Relaxed structures from a DFT study of Ru (P63/mmc); under a constant hydrostatic tension of 2 GPa, in tension along [0001]

They can include metastable forms, forms that only their symmetry keeps from distorting, and reference structures, such as a clean host or a free molecule. Many lattices were held, and may come from another functional.

The crystal (Ru), relaxed in r2SCAN with its tensile strain held at 1% and its other strains free, under a hydrostatic tension of 2 GPa:
{"group": "P6_3/mmc", "cell": {"a": 2.704, "c": 4.311}, "sites": [["Ru", "2c", "1/3", "2/3", 0.25]]}

The crystal (Ru), relaxed in r2SCAN with its tensile strain held at 2.5% and its other strains free, under a hydrostatic tension of 2 GPa:
{"group": "P6_3/mmc", "cell": {"a": 2.695, "c": 4.375}, "sites": [["Ru", "2c", "1/3", "2/3", 0.25]]}

The crystal (Ru), relaxed in r2SCAN with its tensile strain held at 5% and its other strains free, under a hydrostatic tension of 2 GPa:
{"group": "P6_3/mmc", "cell": {"a": 2.683, "c": 4.481}, "sites": [["Ru", "2c", "1/3", "2/3", 0.25]]}

The crystal (Ru), relaxed in r2SCAN with its tensile strain held at 7.5% and its other strains free, under a hydrostatic tension of 2 GPa:
{"group": "P6_3/mmc", "cell": {"a": 2.673, "c": 4.588}, "sites": [["Ru", "2c", "1/3", "2/3", 0.25]]}

The crystal (Ru), relaxed in r2SCAN with its tensile strain held at 10% and its other strains free, under a hydrostatic tension of 2 GPa:
{"group": "P6_3/mmc", "cell": {"a": 2.664, "c": 4.695}, "sites": [["Ru", "2c", "1/3", "2/3", 0.25]]}

The crystal (Ru), relaxed in r2SCAN with its tensile strain held at 12.5% and its other strains free, under a hydrostatic tension of 2 GPa:
{"group": "P6_3/mmc", "cell": {"a": 2.657, "c": 4.801}, "sites": [["Ru", "2c", "1/3", "2/3", 0.25]]}

The crystal (Ru), relaxed in r2SCAN with its tensile strain held at 15% and its other strains free, under a hydrostatic tension of 2 GPa:
{"group": "P6_3/mmc", "cell": {"a": 2.646, "c": 4.908}, "sites": [["Ru", "2c", "1/3", "2/3", 0.25]]}

The crystal (Ru), relaxed in r2SCAN with its tensile strain held at 20% and its other strains free, under a hydrostatic tension of 2 GPa:
{"group": "P6_3/mmc", "cell": {"a": 2.623, "c": 5.122}, "sites": [["Ru", "2c", "1/3", "2/3", 0.25]]}

The crystal (Ru), relaxed in r2SCAN with its tensile strain held at 22.5% and its other strains free, under a hydrostatic tension of 2 GPa:
{"group": "P6_3/mmc", "cell": {"a": 2.613, "c": 5.228}, "sites": [["Ru", "2c", "1/3", "2/3", 0.25]]}

The crystal (Ru), relaxed in r2SCAN with its tensile strain held at 17.5% and its other strains free, under a hydrostatic tension of 2 GPa:
{"group": "P6_3/mmc", "cell": {"a": 2.635, "c": 5.015}, "sites": [["Ru", "2c", "1/3", "2/3", 0.25]]}

The crystal (Ru), relaxed in PBEsol with its tensile strain held at 1% and its other strains free, under a hydrostatic tension of 2 GPa:
{"group": "P6_3/mmc", "cell": {"a": 2.691, "c": 4.297}, "sites": [["Ru", "2c", "1/3", "2/3", 0.25]]}

The crystal (Ru), relaxed in PBEsol with its tensile strain held at 2.5% and its other strains free, under a hydrostatic tension of 2 GPa:
{"group": "P6_3/mmc", "cell": {"a": 2.683, "c": 4.361}, "sites": [["Ru", "2c", "1/3", "2/3", 0.25]]}

The crystal (Ru), relaxed in PBEsol with its tensile strain held at 5% and its other strains free, under a hydrostatic tension of 2 GPa:
{"group": "P6_3/mmc", "cell": {"a": 2.671, "c": 4.467}, "sites": [["Ru", "2c", "1/3", "2/3", 0.25]]}

The crystal (Ru), relaxed in PBEsol with its tensile strain held at 7.5% and its other strains free, under a hydrostatic tension of 2 GPa:
{"group": "P6_3/mmc", "cell": {"a": 2.662, "c": 4.574}, "sites": [["Ru", "2c", "1/3", "2/3", 0.25]]}

The crystal (Ru), relaxed in PBEsol with its tensile strain held at 10% and its other strains free, under a hydrostatic tension of 2 GPa:
{"group": "P6_3/mmc", "cell": {"a": 2.652, "c": 4.68}, "sites": [["Ru", "2c", "1/3", "2/3", 0.25]]}

The crystal (Ru), relaxed in PBEsol with its tensile strain held at 12.5% and its other strains free, under a hydrostatic tension of 2 GPa:
{"group": "P6_3/mmc", "cell": {"a": 2.645, "c": 4.786}, "sites": [["Ru", "2c", "1/3", "2/3", 0.25]]}

The crystal (Ru), relaxed in PBEsol with its tensile strain held at 15% and its other strains free, under a hydrostatic tension of 2 GPa:
{"group": "P6_3/mmc", "cell": {"a": 2.634, "c": 4.893}, "sites": [["Ru", "2c", "1/3", "2/3", 0.25]]}

The crystal (Ru), relaxed in PBEsol with its tensile strain held at 20% and its other strains free, under a hydrostatic tension of 2 GPa:
{"group": "P6_3/mmc", "cell": {"a": 2.612, "c": 5.105}, "sites": [["Ru", "2c", "1/3", "2/3", 0.25]]}

The crystal (Ru), relaxed in PBEsol with its tensile strain held at 22.5% and its other strains free, under a hydrostatic tension of 2 GPa:
{"group": "P6_3/mmc", "cell": {"a": 2.601, "c": 5.212}, "sites": [["Ru", "2c", "1/3", "2/3", 0.25]]}

The crystal (Ru), relaxed in PBEsol with its tensile strain held at 17.5% and its other strains free, under a hydrostatic tension of 2 GPa:
{"group": "P6_3/mmc", "cell": {"a": 2.623, "c": 4.999}, "sites": [["Ru", "2c", "1/3", "2/3", 0.25]]}

The crystal (Ru), relaxed in RPBE with its tensile strain held at 1% and its other strains free, under a hydrostatic tension of 2 GPa:
{"group": "P6_3/mmc", "cell": {"a": 2.736, "c": 4.363}, "sites": [["Ru", "2c", "1/3", "2/3", 0.25]]}

The crystal (Ru), relaxed in RPBE with its tensile strain held at 2.5% and its other strains free, under a hydrostatic tension of 2 GPa:
{"group": "P6_3/mmc", "cell": {"a": 2.727, "c": 4.428}, "sites": [["Ru", "2c", "1/3", "2/3", 0.25]]}

The crystal (Ru), relaxed in RPBE with its tensile strain held at 5% and its other strains free, under a hydrostatic tension of 2 GPa:
{"group": "P6_3/mmc", "cell": {"a": 2.716, "c": 4.536}, "sites": [["Ru", "2c", "1/3", "2/3", 0.25]]}

The crystal (Ru), relaxed in RPBE with its tensile strain held at 7.5% and its other strains free, under a hydrostatic tension of 2 GPa:
{"group": "P6_3/mmc", "cell": {"a": 2.706, "c": 4.644}, "sites": [["Ru", "2c", "1/3", "2/3", 0.25]]}

The crystal (Ru), relaxed in RPBE with its tensile strain held at 10% and its other strains free, under a hydrostatic tension of 2 GPa:
{"group": "P6_3/mmc", "cell": {"a": 2.697, "c": 4.752}, "sites": [["Ru", "2c", "1/3", "2/3", 0.25]]}

The crystal (Ru), relaxed in RPBE with its tensile strain held at 12.5% and its other strains free, under a hydrostatic tension of 2 GPa:
{"group": "P6_3/mmc", "cell": {"a": 2.69, "c": 4.86}, "sites": [["Ru", "2c", "1/3", "2/3", 0.25]]}

The crystal (Ru), relaxed in RPBE with its tensile strain held at 15% and its other strains free, under a hydrostatic tension of 2 GPa:
{"group": "P6_3/mmc", "cell": {"a": 2.679, "c": 4.968}, "sites": [["Ru", "2c", "1/3", "2/3", 0.25]]}

The crystal (Ru), relaxed in RPBE with its tensile strain held at 20% and its other strains free, under a hydrostatic tension of 2 GPa:
{"group": "P6_3/mmc", "cell": {"a": 2.658, "c": 5.184}, "sites": [["Ru", "2c", "1/3", "2/3", 0.25]]}

The crystal (Ru), relaxed in RPBE with its tensile strain held at 22.5% and its other strains free, under a hydrostatic tension of 2 GPa:
{"group": "P6_3/mmc", "cell": {"a": 2.647, "c": 5.292}, "sites": [["Ru", "2c", "1/3", "2/3", 0.25]]}

The crystal (Ru), relaxed in RPBE with its tensile strain held at 17.5% and its other strains free, under a hydrostatic tension of 2 GPa:
{"group": "P6_3/mmc", "cell": {"a": 2.668, "c": 5.076}, "sites": [["Ru", "2c", "1/3", "2/3", 0.25]]}
